Relaxed crystal structures

Sr2FeRuO6 (R-3), relaxed in r2SCAN+U:
{"group": "R-3", "cell": {"a": 5.564, "c": 13.516}, "sites": [["Fe", "3a", 0, 0, 0], ["Ru", "3b", 0, 0, 0.5], ["Sr", "6c", 0, 0, 0.25], ["O", "18f", 0.5342, 0.995, 0.2493]]}
